Relaxed structures from a DFT study of Ag on Si's site in Si (Fd-3m)

They can include metastable forms and reference structures, such as a clean host or a free molecule. Learned potentials proposed many of the starting structures, and made any amorphous part.

A periodic cell (AgSi255, charge -2, net moment 1 μB), relaxed in r2SCAN:
256
Lattice="-10.8885 10.8885 10.8885 10.8885 -10.8885 10.8885 10.8885 10.8885 -10.8885" pbc="T T T"
Si 9.532 9.532 -9.53
Si 8.167 10.891 -8.168
Si 6.81 9.529 -6.808
Si 6.802 14.971 -6.804
Si 8.197 8.164 -5.476
Si 5.45 5.444 -5.445
Si 8.162 13.608 -5.441
Si 5.438 16.325 -5.435
Si 9.53 4.083 -4.084
Si 14.969 4.087 -4.077
Si 6.845 6.812 -4.123
Si 12.249 6.803 -4.088
Si 4.085 9.523 -4.076
Si 9.529 9.529 -4.088
Si 6.803 12.243 -4.081
Si 4.081 14.956 -4.076
Si 5.49 8.148 -2.769
Si 5.444 2.738 -2.723
Si 10.89 2.72 -2.722
Si 16.333 2.724 -2.72
Si 8.167 5.444 -2.728
Si 13.611 5.449 -2.719
Si 2.758 5.476 -2.718
Si 10.888 8.164 -2.726
Si 8.164 10.882 -2.717
Si 5.429 13.581 -2.707
Si 2.72 16.321 -2.718
Si 4.081 1.379 -1.359
Si 9.532 1.357 -1.358
Si 14.97 1.359 -1.361
Si 6.811 4.088 -1.351
Si 12.249 4.085 -1.36
Si 4.141 6.848 -1.42
Si 9.525 6.807 -1.362
Si 6.797 9.523 -1.363
Si 12.248 9.524 -1.361
Si 1.363 14.953 -1.359
Si 6.798 14.956 -1.359
Si 4.076 17.687 -1.354
Si 1.371 4.134 -1.35
Si 4.072 12.199 -1.35
Si 0.004 0.011 0.002
Si 5.44 0.011 -0.001
Si 2.722 2.75 0
Si 8.174 2.72 -0.006
Si 13.61 2.722 0
Si 19.046 2.719 0.006
Si 10.887 5.446 0
Si 0.003 5.476 0.038
Si 5.439 5.477 -0.037
Ag 2.722 8.166 0.001
Si 8.162 8.166 0
Si 5.44 10.857 0.038
Si 10.887 10.886 0.001
Si 2.722 13.583 0
Si 0.004 16.321 -0.001
Si 5.44 16.321 0.002
Si 4.076 -1.355 1.354
Si 9.522 -1.359 1.361
Si 1.362 1.379 1.359
Si 6.798 1.377 1.36
Si 12.25 1.359 1.362
Si 17.688 1.357 1.359
Si 4.072 4.134 1.35
Si 9.527 4.084 1.362
Si 14.971 4.085 1.361
Si 1.301 6.847 1.419
Si 6.797 6.81 1.363
Si 12.248 6.808 1.361
Si -1.354 9.522 1.363
Si 4.142 9.486 1.42
Si 9.525 9.526 1.363
Si 1.372 12.198 1.351
Si 6.813 12.246 1.351
Si -1.355 14.956 1.36
Si 4.081 14.953 1.359
Si 1.367 17.687 1.354
Si 10.884 -2.72 2.722
Si 16.336 -2.724 2.722
Si 2.72 0.011 2.718
Si 8.156 0.008 2.717
Si 13.609 -0.002 2.724
Si -0.001 2.738 2.723
Si 10.887 2.724 2.72
Si 16.33 2.72 2.723
Si 5.429 2.752 2.707
Si -2.724 5.444 2.729
Si 13.61 5.449 2.719
Si 2.684 5.477 2.718
Si 8.164 5.451 2.717
Si 10.888 8.168 2.726
Si 2.759 10.856 2.718
Si 8.167 10.888 2.729
Si 0.015 13.581 2.707
Si 5.445 13.594 2.723
Si -2.713 16.325 2.717
Si 2.723 16.321 2.718
Si 0.014 19.055 2.707
Si -0.047 8.148 2.769
Si 5.49 8.185 2.769
Si 14.973 -4.082 4.085
Si 1.363 -1.356 4.078
Si 6.782 -1.36 4.061
Si 12.247 -1.362 4.085
Si -1.359 1.368 4.08
Si 4.081 1.377 4.077
Si 9.526 1.361 4.081
Si 14.972 1.36 4.083
Si 1.37 4.088 4.091
Si 6.802 4.09 4.081
Si 12.251 4.087 4.078
Si -1.402 6.812 4.123
Si 4.085 6.81 4.075
Si 9.529 6.804 4.088
Si 14.971 6.803 4.088
Si -4.086 9.529 4.088
Si 1.359 9.522 4.075
Si 6.845 9.52 4.124
Si -1.359 12.243 4.081
Si 4.073 12.245 4.091
Si -4.082 14.971 4.081
Si 1.362 14.956 4.077
Si 6.802 14.965 4.08
Si -1.339 17.692 4.061
Si 4.08 17.689 4.078
Si 10.893 -5.438 5.446
Si 2.722 -2.722 5.439
Si 8.134 -2.72 5.413
Si 13.61 -2.722 5.448
Si 0.001 0.003 5.443
Si 5.438 0.007 5.435
Si 10.882 0 5.443
Si 16.327 -0.007 5.446
Si 8.162 2.724 5.441
Si 13.604 2.724 5.436
Si -0.007 5.444 5.446
Si 10.889 5.441 5.446
Si 5.438 5.451 5.442
Si 2.722 8.166 5.441
Si -5.446 10.891 5.446
Si 0.005 10.881 5.443
Si 5.45 10.888 5.446
Si -2.719 13.608 5.441
Si 0.005 16.325 5.435
Si 5.442 16.33 5.443
Si 2.716 2.72 5.453
Si -2.754 8.164 5.476
Si 8.197 8.169 5.476
Si 2.727 13.613 5.453
Si 9.529 -6.799 6.808
Si 6.802 -4.084 6.801
Si 12.247 -4.079 6.813
Si 4.082 -1.359 6.8
Si 9.487 -1.368 6.766
Si 1.363 1.357 6.811
Si 6.802 1.361 6.804
Si 12.259 1.356 6.799
Si -1.363 4.083 6.808
Si 4.083 4.084 6.806
Si 9.53 4.076 6.809
Si -4.106 6.804 6.828
Si 1.359 6.807 6.804
Si 6.81 6.804 6.808
Si 12.252 6.801 6.811
Si -6.809 9.532 6.811
Si -1.366 9.529 6.808
Si 4.084 9.526 6.804
Si 9.549 9.529 6.828
Si 1.36 12.248 6.806
Si 6.806 12.25 6.808
Si -4.087 12.256 6.809
Si 10.841 -2.704 8.12
Si 10.903 -8.137 8.182
Si 8.167 -5.438 8.172
Si 5.444 -2.72 8.163
Si 2.721 -0.005 8.17
Si 8.165 0 8.16
Si 13.573 -0.033 8.171
Si -0.001 2.72 8.169
Si 5.441 2.724 8.166
Si 10.887 2.706 8.166
Si -2.732 5.437 8.172
Si 2.721 5.446 8.165
Si 8.167 5.441 8.168
Si -5.46 8.167 8.182
Si -0.004 8.164 8.166
Si 5.447 8.168 8.166
Si 10.903 8.166 8.182
Si -8.165 10.9 8.171
Si -2.724 10.891 8.168
Si 2.722 10.886 8.165
Si 8.175 10.896 8.172
Si 9.533 -9.512 9.529
Si 6.805 -6.804 9.527
Si 4.083 -4.08 9.528
Si 9.534 -4.079 9.526
Si 6.807 -1.363 9.526
Si 12.191 -1.405 9.468
Si -1.361 1.36 9.527
Si 4.083 1.359 9.528
Si 9.52 1.356 9.538
Si 1.361 4.085 9.527
Si 6.8 4.087 9.53
Si -1.367 6.803 9.528
Si 4.083 6.808 9.527
Si 9.532 6.801 9.531
Si -9.521 9.534 9.535
Si -4.089 9.532 9.531
Si 1.361 9.524 9.527
Si 6.81 9.529 9.528
Si 5.445 -5.442 10.889
Si 2.722 -2.722 10.889
Si 8.169 -2.722 10.889
Si 5.445 -0.002 10.888
Si 10.893 -0.033 10.852
Si -2.714 2.725 10.894
Si 2.722 2.722 10.889
Si 8.158 2.724 10.883
Si 0.003 5.449 10.889
Si 5.441 5.448 10.888
Si -8.167 8.166 10.889
Si -2.728 8.166 10.889
Si 2.722 8.166 10.889
Si 8.171 8.166 10.889
Si 0.002 10.884 10.888
Si 5.441 10.884 10.889
Si 9.519 -6.802 12.24
Si 4.084 -1.364 12.25
Si 1.36 1.359 12.249
Si -1.356 4.088 12.247
Si -4.089 6.801 12.247
Si 6.81 6.803 12.249
Si 6.807 -4.082 12.251
Si 6.805 1.36 12.25
Si 4.082 4.085 12.25
Si 1.361 6.809 12.251
Si 4.082 9.524 12.251
Si 5.444 -2.724 13.615
Si 2.722 -0.005 13.608
Si 8.168 -0.007 13.606
Si 0.002 2.724 13.611
Si 5.444 2.72 13.608
Si -2.724 5.442 13.609
Si 2.722 5.446 13.612
Si -5.46 8.166 13.596
Si 1.361 -1.359 14.977
Si -1.359 1.361 14.973
Si 4.08 1.357 14.966
Si 1.36 4.084 14.972
Si -1.366 6.804 14.969
Si 2.722 -2.722 16.338
Si 0.005 0.007 16.342
Si -2.719 2.724 16.336
Si 2.727 2.72 16.325
Si 1.362 1.376 17.701
Si 4.073 4.087 17.687
